Relaxed surfaces of BaLaAg10 (Pmmm)

Miller indices refer to the conventional cell with roughly a = 4.7 Å, b = 5.8 Å, c = 10.0 Å. A slab's termination, or an adsorbate's site, needn't be the most stable one. Unless it was free, the lattice is the bulk crystal's, which may come from another functional.

A (001) slab (20 Ag, 2 Ba and 2 La atoms), relaxed in r2SCAN with the first 12 atoms held:
24
Lattice="4.6109 0 0 0 5.7548 0 0 0 33.9419" pbc="T T F"
Ag 2.305 0 12.866
La 0 2.877 12.866
Ag 0 0 14.464
Ag 2.305 1.474 15.259
Ag 2.305 4.281 15.259
Ag 0 2.877 16.109
Ba 0 0 17.832
Ag 2.305 2.877 17.832
Ag 0 2.877 19.556
Ag 2.305 1.474 20.405
Ag 2.305 4.281 20.405
Ag 0 0 21.201
Ba 0 0 7.788
Ag 2.305 2.877 7.99
Ag 0 2.877 9.675
Ag 2.305 1.448 10.45
Ag 2.305 4.307 10.45
Ag 0 0 11.221
Ag 2.305 0 22.788
La 0 2.877 22.821
Ag 0 0 24.556
Ag 2.305 1.5 25.113
Ag 2.305 4.255 25.113
Ag 0 2.877 25.874

A (010) slab (20 Ag, 2 Ba and 2 La atoms), relaxed in r2SCAN with the first 12 atoms held:
24
Lattice="4.6109 0 0 0 9.9325 0 0 0 25.8353" pbc="T T F"
Ag 2.305 0 10.777
Ag 0 1.723 10.777
La 0 4.966 10.777
Ag 0 8.209 10.777
Ag 2.305 2.573 12.181
Ag 2.305 7.359 12.181
Ba 0 0 13.655
Ag 0 3.369 13.655
Ag 2.305 4.966 13.655
Ag 0 6.564 13.655
Ag 2.305 2.573 15.129
Ag 2.305 7.359 15.129
Ba 0 0 7.951
Ag 0 3.451 8.084
Ag 0 6.482 8.084
Ag 2.305 4.966 8.181
Ag 2.305 2.437 9.32
Ag 2.305 7.496 9.32
La 0 4.966 16.342
Ag 2.305 0 16.485
Ag 0 1.67 16.64
Ag 0 8.262 16.64
Ag 2.305 3.317 17.787
Ag 2.305 6.616 17.787

A (120) slab (50 Ag, 5 Ba and 5 La atoms), relaxed in r2SCAN with the first 14 atoms held:
60
Lattice="9.9325 0 0 0 10.8701 0 0 0 28.0053" pbc="T T F"
Ag 4.966 2.821 12.782
Ag 0 8.256 12.782
Ag 2.573 2.041 14.033
Ag 7.359 2.041 14.033
Ba 0 4.777 14.003
Ag 3.369 4.777 14.003
Ag 6.564 4.777 14.003
Ag 2.573 7.513 13.973
Ag 7.359 7.513 13.973
Ag 1.723 10.212 14.003
La 4.966 10.212 14.003
Ag 8.209 10.212 14.003
Ag 0 1.298 15.223
Ag 4.966 6.733 15.223
Ag 0 0.372 8.239
Ba 0 7.761 8.834
Ag 1.713 2.415 9.076
Ag 8.219 2.415 9.076
Ag 3.499 7.733 9.18
Ag 6.433 7.733 9.18
Ag 2.496 10.543 9.178
Ag 7.436 10.543 9.178
Ag 2.806 5.054 9.252
Ag 7.126 5.054 9.252
La 4.966 2.44 9.421
Ag 0 4.336 10.262
Ag 4.966 9.8 10.335
Ba 0 0.827 11.504
Ag 1.622 6.312 11.499
Ag 8.311 6.312 11.499
Ag 3.369 0.818 11.631
Ag 6.564 0.818 11.631
Ag 2.533 3.573 11.559
Ag 7.4 3.573 11.559
La 4.966 6.249 11.571
Ag 2.566 8.961 11.582
Ag 7.366 8.961 11.582
Ag 2.504 0.596 16.435
Ag 7.429 0.596 16.435
Ag 2.528 6.003 16.44
Ag 7.404 6.003 16.44
Ag 3.391 8.75 16.371
Ag 6.541 8.75 16.371
Ag 1.617 3.259 16.477
Ag 8.315 3.259 16.477
La 4.966 3.376 16.536
Ba 0 8.749 16.532
Ag 4.966 10.743 17.57
Ag 0 5.267 17.739
La 4.966 7.105 18.649
Ag 3.398 1.793 18.843
Ag 6.534 1.793 18.843
Ag 2.52 4.546 18.8
Ag 7.412 4.546 18.8
Ag 2.569 9.867 18.814
Ag 7.364 9.867 18.814
Ag 1.667 7.249 18.936
Ag 8.265 7.249 18.936
Ba 0 1.743 19.136
Ag 4.966 3.935 19.704
